Relaxed structures from a DFT study of InCp adsorbed on hydroxylated wurtzite ZnO(10-10), with 3.0 terminal OH, 3.0 bridging OH and 3.0 H2O per nm²

They can include metastable forms and reference structures, such as a clean host or a free molecule. Learned potentials proposed many of the starting structures, and made any amorphous part.

A slab (C5H37InO80Zn64), relaxed in r2SCAN+rVV10 with the first 88 atoms held:
187
Lattice="12.9027 0 0 0 10.3924 0 0 0 35" pbc="T T F"
H 1.854 4.167 5.003
H 8.318 4.17 5.008
H 1.847 9.373 5
H 8.319 9.37 5.009
H 6.069 4.037 5.57
H 12.515 4.037 5.569
H 6.075 9.238 5.571
H 12.517 9.236 5.568
O 1.286 4.003 5.761
O 5.088 4.026 5.765
O 7.744 4.007 5.762
O 11.533 4.026 5.764
O 1.282 9.206 5.76
O 5.092 9.226 5.764
O 7.747 9.205 5.763
O 11.533 9.224 5.76
H 4.942 3.122 6.176
H 11.389 3.121 6.174
H 4.946 8.321 6.171
H 11.388 8.32 6.169
H 1.544 2.453 6.562
H 7.999 2.456 6.565
H 1.546 7.647 6.561
H 8.002 7.651 6.565
O 4.84 1.925 7.349
O 11.291 1.925 7.347
Zn 1.596 5.087 7.326
Zn 8.048 5.091 7.327
O 4.841 7.121 7.347
O 11.292 7.121 7.347
Zn 1.595 10.286 7.326
Zn 8.048 10.287 7.33
Zn 4.858 0.016 7.388
Zn 11.307 0.016 7.384
O 1.598 1.899 7.387
O 8.049 1.902 7.389
Zn 4.857 5.213 7.388
Zn 11.308 5.212 7.388
O 1.599 7.095 7.386
O 8.051 7.097 7.39
Zn 3.285 2.573 8.286
Zn 6.37 2.577 8.334
Zn 9.738 2.574 8.288
Zn 12.822 2.575 8.333
O 3.223 4.545 8.29
O 9.675 4.546 8.292
Zn 3.287 7.769 8.285
Zn 6.372 7.772 8.333
Zn 9.739 7.77 8.288
Zn 12.823 7.772 8.332
O 3.223 9.742 8.289
O 9.676 9.742 8.292
O 0.008 4.541 8.365
O 6.46 4.542 8.366
O 0.007 9.737 8.365
O 6.46 9.737 8.367
O 3.217 1.942 10.145
O 9.669 1.943 10.146
O 3.217 7.139 10.144
O 9.669 7.139 10.147
O 0 1.941 10.18
O 6.451 1.942 10.181
Zn 0.002 5.164 10.217
Zn 3.221 5.161 10.169
Zn 6.453 5.164 10.218
Zn 9.673 5.161 10.171
O 0 7.138 10.18
O 6.451 7.138 10.181
Zn 0.001 10.359 10.217
Zn 3.221 10.357 10.169
Zn 6.452 10.36 10.218
Zn 9.673 10.357 10.171
Zn 1.617 2.58 11.08
Zn 4.825 2.575 11.082
Zn 8.068 2.58 11.08
Zn 11.278 2.576 11.082
O 1.624 4.546 11.136
O 4.824 4.545 11.131
O 8.075 4.546 11.136
O 11.277 4.545 11.132
Zn 1.617 7.777 11.079
Zn 4.826 7.771 11.081
Zn 8.068 7.777 11.08
Zn 11.279 7.772 11.082
O 1.623 9.742 11.136
O 4.824 9.74 11.131
O 8.075 9.743 11.136
O 11.276 9.74 11.132
O 1.593 1.963 12.953
O 4.839 1.96 12.954
O 8.05 1.964 12.953
O 11.296 1.961 12.959
Zn 1.606 5.19 12.989
Zn 4.84 5.184 12.982
Zn 8.061 5.19 12.989
Zn 11.295 5.183 12.985
O 1.596 7.159 12.952
O 4.843 7.156 12.954
O 8.051 7.159 12.952
O 11.295 7.155 12.956
Zn 1.605 10.386 12.99
Zn 4.839 10.38 12.982
Zn 8.059 10.388 12.988
Zn 11.293 10.381 12.984
Zn 3.213 2.583 13.877
Zn 6.445 2.582 13.909
Zn 9.67 2.583 13.876
Zn 12.901 2.578 13.927
O 0.002 4.556 13.932
O 3.221 4.556 13.899
O 6.453 4.559 13.926
O 9.675 4.556 13.904
Zn 3.217 7.781 13.871
Zn 6.45 7.777 13.911
Zn 9.67 7.779 13.875
Zn 12.9 7.778 13.917
O -0.001 9.756 13.931
O 3.221 9.753 13.9
O 6.453 9.754 13.922
O 9.672 9.752 13.901
Zn 3.298 0.002 15.748
O 3.208 1.966 15.723
O 9.659 1.963 15.726
Zn 3.304 5.188 15.744
Zn 9.754 5.188 15.749
O 3.216 7.151 15.716
O 9.666 7.153 15.724
Zn 9.749 10.389 15.744
O 6.438 1.968 15.785
O 12.894 1.971 15.809
Zn 6.38 5.187 15.785
Zn 12.835 5.182 15.791
O 6.449 7.159 15.788
O 12.896 7.153 15.792
Zn 6.379 10.388 15.778
Zn 12.833 10.39 15.792
Zn 8.062 2.511 16.747
Zn 4.808 2.634 16.704
Zn 11.262 2.629 16.718
O 1.626 4.508 16.688
O 4.833 4.545 16.74
O 8.071 4.518 16.691
O 11.284 4.542 16.748
Zn 1.624 7.715 16.741
Zn 4.817 7.833 16.689
Zn 11.269 7.83 16.698
O 1.616 9.709 16.671
O 4.834 9.739 16.726
O 8.067 9.71 16.683
O 11.278 9.738 16.733
Zn 1.622 2.499 16.792
Zn 8.073 7.703 16.753
H 1.677 5.039 17.52
H 8.119 5.072 17.514
H 1.677 10.271 17.499
H 8.105 10.264 17.507
H 11.139 0.528 17.91
H 4.752 0.55 17.916
H 4.726 5.748 17.906
H 11.165 5.735 17.893
O 1.961 1.338 18.285
O 4.588 1.45 18.326
O 8.332 1.424 18.318
O 10.968 1.429 18.32
O 8.379 6.627 18.325
O 11.034 6.636 18.322
O 1.947 6.677 18.328
O 4.587 6.652 18.32
H 3.592 1.437 18.487
H 9.979 1.435 18.49
H 3.6 6.685 18.497
H 10.053 6.657 18.518
H 1.476 1.557 19.09
H 7.743 1.585 19.059
H 7.797 6.791 19.072
H 1.393 6.876 19.088
H 0.11 4.669 19.193
C 0.624 4.004 19.873
H 2.707 4.805 19.907
C 1.989 4.079 20.257
H 11.931 2.545 20.41
C 0.043 2.893 20.533
C 2.248 3.017 21.156
C 1.048 2.282 21.326
H 3.204 2.786 21.603
H 0.924 1.399 21.936
In 0.599 4.629 22.398

A slab (C5H37InO80Zn64), relaxed in r2SCAN+rVV10 with the first 88 atoms held:
187
Lattice="12.9027 0 0 0 10.3924 0 0 0 35" pbc="T T F"
H 1.854 4.167 5.003
H 8.318 4.17 5.008
H 1.847 9.373 5
H 8.319 9.37 5.009
H 6.069 4.037 5.57
H 12.515 4.037 5.569
H 6.075 9.238 5.571
H 12.517 9.236 5.568
O 1.286 4.003 5.761
O 5.088 4.026 5.765
O 7.744 4.007 5.762
O 11.533 4.026 5.764
O 1.282 9.206 5.76
O 5.092 9.226 5.764
O 7.747 9.205 5.763
O 11.533 9.224 5.76
H 4.942 3.122 6.176
H 11.389 3.121 6.174
H 4.946 8.321 6.171
H 11.388 8.32 6.169
H 1.544 2.453 6.562
H 7.999 2.456 6.565
H 1.546 7.647 6.561
H 8.002 7.651 6.565
O 4.84 1.925 7.349
O 11.291 1.925 7.347
Zn 1.596 5.087 7.326
Zn 8.048 5.091 7.327
O 4.841 7.121 7.347
O 11.292 7.121 7.347
Zn 1.595 10.286 7.326
Zn 8.048 10.287 7.33
Zn 4.858 0.016 7.388
Zn 11.307 0.016 7.384
O 1.598 1.899 7.387
O 8.049 1.902 7.389
Zn 4.857 5.213 7.388
Zn 11.308 5.212 7.388
O 1.599 7.095 7.386
O 8.051 7.097 7.39
Zn 3.285 2.573 8.286
Zn 6.37 2.577 8.334
Zn 9.738 2.574 8.288
Zn 12.822 2.575 8.333
O 3.223 4.545 8.29
O 9.675 4.546 8.292
Zn 3.287 7.769 8.285
Zn 6.372 7.772 8.333
Zn 9.739 7.77 8.288
Zn 12.823 7.772 8.332
O 3.223 9.742 8.289
O 9.676 9.742 8.292
O 0.008 4.541 8.365
O 6.46 4.542 8.366
O 0.007 9.737 8.365
O 6.46 9.737 8.367
O 3.217 1.942 10.145
O 9.669 1.943 10.146
O 3.217 7.139 10.144
O 9.669 7.139 10.147
O 0 1.941 10.18
O 6.451 1.942 10.181
Zn 0.002 5.164 10.217
Zn 3.221 5.161 10.169
Zn 6.453 5.164 10.218
Zn 9.673 5.161 10.171
O 0 7.138 10.18
O 6.451 7.138 10.181
Zn 0.001 10.359 10.217
Zn 3.221 10.357 10.169
Zn 6.452 10.36 10.218
Zn 9.673 10.357 10.171
Zn 1.617 2.58 11.08
Zn 4.825 2.575 11.082
Zn 8.068 2.58 11.08
Zn 11.278 2.576 11.082
O 1.624 4.546 11.136
O 4.824 4.545 11.131
O 8.075 4.546 11.136
O 11.277 4.545 11.132
Zn 1.617 7.777 11.079
Zn 4.826 7.771 11.081
Zn 8.068 7.777 11.08
Zn 11.279 7.772 11.082
O 1.623 9.742 11.136
O 4.824 9.74 11.131
O 8.075 9.743 11.136
O 11.276 9.74 11.132
O 1.599 1.962 12.952
O 4.844 1.959 12.956
O 8.049 1.962 12.952
O 11.294 1.96 12.956
Zn 1.609 5.19 12.988
Zn 4.842 5.184 12.983
Zn 8.059 5.191 12.988
Zn 11.292 5.184 12.984
O 1.6 7.159 12.952
O 4.843 7.156 12.957
O 8.048 7.16 12.953
O 11.294 7.156 12.957
Zn 1.609 10.386 12.989
Zn 4.842 10.379 12.983
Zn 8.059 10.386 12.99
Zn 11.29 10.38 12.983
Zn 3.219 2.584 13.875
Zn 6.45 2.58 13.916
Zn 9.668 2.583 13.875
Zn 12.901 2.58 13.913
O 0.002 4.558 13.925
O 3.223 4.556 13.902
O 6.454 4.558 13.928
O 9.672 4.555 13.901
Zn -0.001 7.776 13.915
Zn 3.218 7.779 13.879
Zn 6.448 7.777 13.919
Zn 9.668 7.78 13.874
O 0 9.753 13.924
O 3.223 9.752 13.902
O 6.453 9.755 13.93
O 9.672 9.753 13.905
O 3.215 1.957 15.722
O 9.662 1.958 15.722
Zn 3.3 5.194 15.748
Zn 9.748 5.192 15.746
O 3.211 7.159 15.729
O 9.659 7.156 15.722
Zn 3.305 10.385 15.747
O 6.45 1.963 15.792
O 12.897 1.961 15.79
Zn 6.386 5.191 15.785
Zn 12.838 5.189 15.783
O 6.446 7.164 15.797
O 12.901 7.162 15.793
Zn 6.384 10.383 15.79
Zn 9.749 10.386 15.752
Zn 12.826 10.381 15.782
Zn 4.818 2.634 16.694
Zn 11.266 2.636 16.692
O 1.619 4.509 16.682
O 4.834 4.542 16.729
O 8.071 4.516 16.693
O 11.284 4.544 16.726
Zn 4.814 7.83 16.711
Zn 11.266 7.822 16.695
O 1.616 9.709 16.677
O 4.833 9.739 16.74
O 8.07 9.711 16.697
O 11.281 9.734 16.739
Zn 1.622 2.507 16.751
Zn 8.073 2.509 16.761
Zn 1.621 7.703 16.771
Zn 8.073 7.704 16.766
H 1.67 5.067 17.507
H 8.123 5.072 17.516
H 1.659 10.264 17.499
H 8.124 10.266 17.521
H 4.737 0.546 17.916
H 11.181 0.558 17.915
H 4.742 5.723 17.899
H 11.182 5.728 17.895
O 1.933 1.431 18.322
O 8.389 1.429 18.326
O 4.599 1.453 18.323
O 11.037 1.462 18.322
O 1.924 6.583 18.312
O 4.595 6.625 18.321
O 8.388 6.617 18.325
O 11.044 6.631 18.314
H 3.621 1.471 18.524
H 10.053 1.471 18.518
H 3.616 6.629 18.518
H 10.064 6.648 18.517
H 1.334 1.567 19.063
H 7.823 1.589 19.085
H 1.346 6.759 19.062
H 7.826 6.783 19.086
H 12.156 9.205 19.097
C 12.627 9.196 20.07
In 2.375 9.256 20.277
H 12.764 7.024 20.532
H 12.726 0.967 20.579
C 0.065 8.045 20.823
C 0.039 10.335 20.85
C 0.599 8.472 22.062
C 0.581 9.888 22.08
H 0.897 0.123 22.901
H 0.932 7.832 22.865

A slab (C5H37InO80Zn64), relaxed in r2SCAN+rVV10 with the first 88 atoms held:
187
Lattice="12.9027 0 0 0 10.3924 0 0 0 35" pbc="T T F"
H 1.854 4.167 5.003
H 8.318 4.17 5.008
H 1.847 9.373 5
H 8.319 9.37 5.009
H 6.069 4.037 5.57
H 12.515 4.037 5.569
H 6.075 9.238 5.571
H 12.517 9.236 5.568
O 1.286 4.003 5.761
O 5.088 4.026 5.765
O 7.744 4.007 5.762
O 11.533 4.026 5.764
O 1.282 9.206 5.76
O 5.092 9.226 5.764
O 7.747 9.205 5.763
O 11.533 9.224 5.76
H 4.942 3.122 6.176
H 11.389 3.121 6.174
H 4.946 8.321 6.171
H 11.388 8.32 6.169
H 1.544 2.453 6.562
H 7.999 2.456 6.565
H 1.546 7.647 6.561
H 8.002 7.651 6.565
O 4.84 1.925 7.349
O 11.291 1.925 7.347
Zn 1.596 5.087 7.326
Zn 8.048 5.091 7.327
O 4.841 7.121 7.347
O 11.292 7.121 7.347
Zn 1.595 10.286 7.326
Zn 8.048 10.287 7.33
Zn 4.858 0.016 7.388
Zn 11.307 0.016 7.384
O 1.598 1.899 7.387
O 8.049 1.902 7.389
Zn 4.857 5.213 7.388
Zn 11.308 5.212 7.388
O 1.599 7.095 7.386
O 8.051 7.097 7.39
Zn 3.285 2.573 8.286
Zn 6.37 2.577 8.334
Zn 9.738 2.574 8.288
Zn 12.822 2.575 8.333
O 3.223 4.545 8.29
O 9.675 4.546 8.292
Zn 3.287 7.769 8.285
Zn 6.372 7.772 8.333
Zn 9.739 7.77 8.288
Zn 12.823 7.772 8.332
O 3.223 9.742 8.289
O 9.676 9.742 8.292
O 0.008 4.541 8.365
O 6.46 4.542 8.366
O 0.007 9.737 8.365
O 6.46 9.737 8.367
O 3.217 1.942 10.145
O 9.669 1.943 10.146
O 3.217 7.139 10.144
O 9.669 7.139 10.147
O 0 1.941 10.18
O 6.451 1.942 10.181
Zn 0.002 5.164 10.217
Zn 3.221 5.161 10.169
Zn 6.453 5.164 10.218
Zn 9.673 5.161 10.171
O 0 7.138 10.18
O 6.451 7.138 10.181
Zn 0.001 10.359 10.217
Zn 3.221 10.357 10.169
Zn 6.452 10.36 10.218
Zn 9.673 10.357 10.171
Zn 1.617 2.58 11.08
Zn 4.825 2.575 11.082
Zn 8.068 2.58 11.08
Zn 11.278 2.576 11.082
O 1.624 4.546 11.136
O 4.824 4.545 11.131
O 8.075 4.546 11.136
O 11.277 4.545 11.132
Zn 1.617 7.777 11.079
Zn 4.826 7.771 11.081
Zn 8.068 7.777 11.08
Zn 11.279 7.772 11.082
O 1.623 9.742 11.136
O 4.824 9.74 11.131
O 8.075 9.743 11.136
O 11.276 9.74 11.132
O 1.599 1.962 12.952
O 4.843 1.96 12.956
O 8.049 1.962 12.952
O 11.293 1.96 12.956
Zn 1.609 5.191 12.988
Zn 4.841 5.184 12.983
Zn 8.058 5.191 12.988
Zn 11.292 5.184 12.984
O 1.599 7.16 12.952
O 4.842 7.157 12.957
O 8.047 7.16 12.953
O 11.294 7.156 12.957
Zn 1.608 10.386 12.989
Zn 4.842 10.379 12.983
Zn 8.058 10.386 12.99
Zn 11.29 10.38 12.983
Zn 3.218 2.584 13.875
Zn 6.449 2.581 13.916
Zn 9.667 2.583 13.874
Zn 12.9 2.581 13.913
O 0.002 4.558 13.925
O 3.222 4.557 13.902
O 6.453 4.559 13.928
O 9.671 4.556 13.901
Zn -0.001 7.776 13.915
Zn 3.217 7.779 13.88
Zn 6.447 7.777 13.919
Zn 9.667 7.78 13.874
O 0 9.754 13.924
O 3.222 9.752 13.902
O 6.453 9.755 13.93
O 9.672 9.753 13.905
O 3.214 1.958 15.722
O 9.661 1.959 15.722
Zn 3.298 5.195 15.748
Zn 9.748 5.192 15.746
O 3.209 7.16 15.729
O 9.658 7.157 15.722
Zn 3.304 10.386 15.748
O 6.449 1.964 15.792
O 12.896 1.961 15.789
Zn 6.385 5.192 15.786
Zn 12.837 5.19 15.783
O 6.444 7.165 15.798
O 12.9 7.163 15.792
Zn 6.383 10.383 15.79
Zn 9.748 10.386 15.751
Zn 12.826 10.382 15.782
Zn 4.817 2.635 16.694
Zn 11.265 2.636 16.691
O 1.618 4.511 16.683
O 4.833 4.543 16.73
O 8.07 4.516 16.692
O 11.284 4.544 16.726
Zn 4.812 7.831 16.712
Zn 11.264 7.823 16.694
O 1.615 9.711 16.677
O 4.832 9.74 16.74
O 8.07 9.711 16.697
O 11.28 9.734 16.738
Zn 1.622 2.509 16.75
Zn 8.073 2.51 16.761
Zn 1.619 7.705 16.772
Zn 8.072 7.705 16.766
H 1.668 5.068 17.508
H 8.122 5.072 17.516
H 1.659 10.266 17.499
H 8.123 10.267 17.52
H 4.736 0.547 17.916
H 11.181 0.557 17.914
H 4.738 5.725 17.901
H 11.182 5.729 17.895
O 1.933 1.435 18.322
O 8.389 1.429 18.325
O 4.599 1.455 18.323
O 11.035 1.461 18.32
O 1.919 6.587 18.315
O 4.592 6.626 18.322
O 8.387 6.618 18.325
O 11.044 6.631 18.314
H 3.621 1.473 18.524
H 10.052 1.47 18.516
H 3.614 6.632 18.52
H 10.064 6.648 18.517
H 1.333 1.569 19.062
H 7.824 1.59 19.085
H 1.339 6.763 19.064
H 7.826 6.783 19.086
H 12.15 9.155 19.097
C 12.618 9.182 20.072
In 2.364 9.274 20.285
H 12.685 0.967 20.515
H 12.787 7.026 20.599
C 0.012 10.348 20.817
C 0.068 8.059 20.86
C 0.592 8.531 22.087
C 0.556 9.947 22.062
H 0.86 0.211 22.863
H 0.931 7.921 22.911

A slab (C5H37InO80Zn64), relaxed in r2SCAN+rVV10 with the first 88 atoms held:
187
Lattice="12.9027 0 0 0 10.3924 0 0 0 35" pbc="T T F"
H 1.854 4.167 5.003
H 8.318 4.17 5.008
H 1.847 9.373 5
H 8.319 9.37 5.009
H 6.069 4.037 5.57
H 12.515 4.037 5.569
H 6.075 9.238 5.571
H 12.517 9.236 5.568
O 1.286 4.003 5.761
O 5.088 4.026 5.765
O 7.744 4.007 5.762
O 11.533 4.026 5.764
O 1.282 9.206 5.76
O 5.092 9.226 5.764
O 7.747 9.205 5.763
O 11.533 9.224 5.76
H 4.942 3.122 6.176
H 11.389 3.121 6.174
H 4.946 8.321 6.171
H 11.388 8.32 6.169
H 1.544 2.453 6.562
H 7.999 2.456 6.565
H 1.546 7.647 6.561
H 8.002 7.651 6.565
O 4.84 1.925 7.349
O 11.291 1.925 7.347
Zn 1.596 5.087 7.326
Zn 8.048 5.091 7.327
O 4.841 7.121 7.347
O 11.292 7.121 7.347
Zn 1.595 10.286 7.326
Zn 8.048 10.287 7.33
Zn 4.858 0.016 7.388
Zn 11.307 0.016 7.384
O 1.598 1.899 7.387
O 8.049 1.902 7.389
Zn 4.857 5.213 7.388
Zn 11.308 5.212 7.388
O 1.599 7.095 7.386
O 8.051 7.097 7.39
Zn 3.285 2.573 8.286
Zn 6.37 2.577 8.334
Zn 9.738 2.574 8.288
Zn 12.822 2.575 8.333
O 3.223 4.545 8.29
O 9.675 4.546 8.292
Zn 3.287 7.769 8.285
Zn 6.372 7.772 8.333
Zn 9.739 7.77 8.288
Zn 12.823 7.772 8.332
O 3.223 9.742 8.289
O 9.676 9.742 8.292
O 0.008 4.541 8.365
O 6.46 4.542 8.366
O 0.007 9.737 8.365
O 6.46 9.737 8.367
O 3.217 1.942 10.145
O 9.669 1.943 10.146
O 3.217 7.139 10.144
O 9.669 7.139 10.147
O 0 1.941 10.18
O 6.451 1.942 10.181
Zn 0.002 5.164 10.217
Zn 3.221 5.161 10.169
Zn 6.453 5.164 10.218
Zn 9.673 5.161 10.171
O 0 7.138 10.18
O 6.451 7.138 10.181
Zn 0.001 10.359 10.217
Zn 3.221 10.357 10.169
Zn 6.452 10.36 10.218
Zn 9.673 10.357 10.171
Zn 1.617 2.58 11.08
Zn 4.825 2.575 11.082
Zn 8.068 2.58 11.08
Zn 11.278 2.576 11.082
O 1.624 4.546 11.136
O 4.824 4.545 11.131
O 8.075 4.546 11.136
O 11.277 4.545 11.132
Zn 1.617 7.777 11.079
Zn 4.826 7.771 11.081
Zn 8.068 7.777 11.08
Zn 11.279 7.772 11.082
O 1.623 9.742 11.136
O 4.824 9.74 11.131
O 8.075 9.743 11.136
O 11.276 9.74 11.132
O 1.599 1.963 12.952
O 4.843 1.96 12.956
O 8.048 1.963 12.951
O 11.293 1.96 12.956
Zn 1.609 5.191 12.988
Zn 4.841 5.185 12.983
Zn 8.058 5.192 12.988
Zn 11.291 5.184 12.984
O 1.599 7.16 12.952
O 4.842 7.157 12.957
O 8.046 7.161 12.953
O 11.293 7.157 12.957
Zn 1.608 10.386 12.989
Zn 4.841 10.38 12.983
Zn 8.057 10.386 12.99
Zn 11.29 10.38 12.983
Zn 3.218 2.585 13.874
Zn 6.449 2.582 13.915
Zn 9.667 2.584 13.874
Zn 12.9 2.581 13.913
O 0.002 4.559 13.925
O 3.222 4.558 13.903
O 6.453 4.56 13.928
O 9.671 4.556 13.901
Zn -0.001 7.777 13.914
Zn 3.217 7.78 13.88
Zn 6.447 7.777 13.919
Zn 9.667 7.781 13.874
O 0 9.755 13.924
O 3.222 9.753 13.902
O 6.452 9.755 13.93
O 9.671 9.753 13.904
O 3.214 1.959 15.722
O 9.659 1.96 15.721
Zn 3.298 5.196 15.748
Zn 9.747 5.193 15.746
O 3.208 7.161 15.73
O 9.658 7.157 15.722
Zn 3.304 10.387 15.747
O 6.449 1.965 15.792
O 12.896 1.963 15.789
Zn 6.384 5.193 15.786
Zn 12.837 5.191 15.783
O 6.443 7.166 15.798
O 12.899 7.164 15.792
Zn 6.383 10.384 15.79
Zn 9.748 10.387 15.751
Zn 12.825 10.383 15.781
Zn 4.817 2.637 16.694
Zn 11.265 2.638 16.69
O 1.618 4.513 16.684
O 4.832 4.545 16.73
O 8.069 4.517 16.692
O 11.283 4.545 16.725
Zn 4.811 7.832 16.712
Zn 11.264 7.824 16.694
O 1.615 9.713 16.677
O 4.832 9.741 16.74
O 8.069 9.712 16.697
O 11.28 9.735 16.737
Zn 1.621 2.511 16.75
Zn 8.072 2.511 16.761
Zn 1.618 7.707 16.772
Zn 8.071 7.706 16.766
H 1.666 5.07 17.509
H 8.122 5.073 17.516
H 1.659 10.268 17.498
H 8.122 10.268 17.52
H 4.737 0.549 17.916
H 11.179 0.558 17.913
H 4.735 5.727 17.902
H 11.183 5.73 17.896
O 1.935 1.436 18.321
O 8.387 1.43 18.324
O 4.6 1.456 18.323
O 11.033 1.463 18.318
O 1.915 6.591 18.317
O 4.589 6.628 18.323
O 8.387 6.618 18.325
O 11.044 6.633 18.315
H 3.622 1.475 18.524
H 10.049 1.471 18.514
H 3.61 6.634 18.521
H 10.064 6.649 18.517
H 1.335 1.569 19.062
H 7.822 1.59 19.084
H 1.333 6.767 19.064
H 7.826 6.784 19.087
H 12.149 9.156 19.09
C 12.611 9.199 20.067
In 2.355 9.29 20.293
H 12.672 0.991 20.474
H 12.782 7.051 20.63
C 0 10.377 20.795
C 0.058 8.089 20.875
C 0.538 9.997 22.048
C 0.574 8.582 22.098
H 0.837 0.275 22.841
H 0.909 7.985 22.933
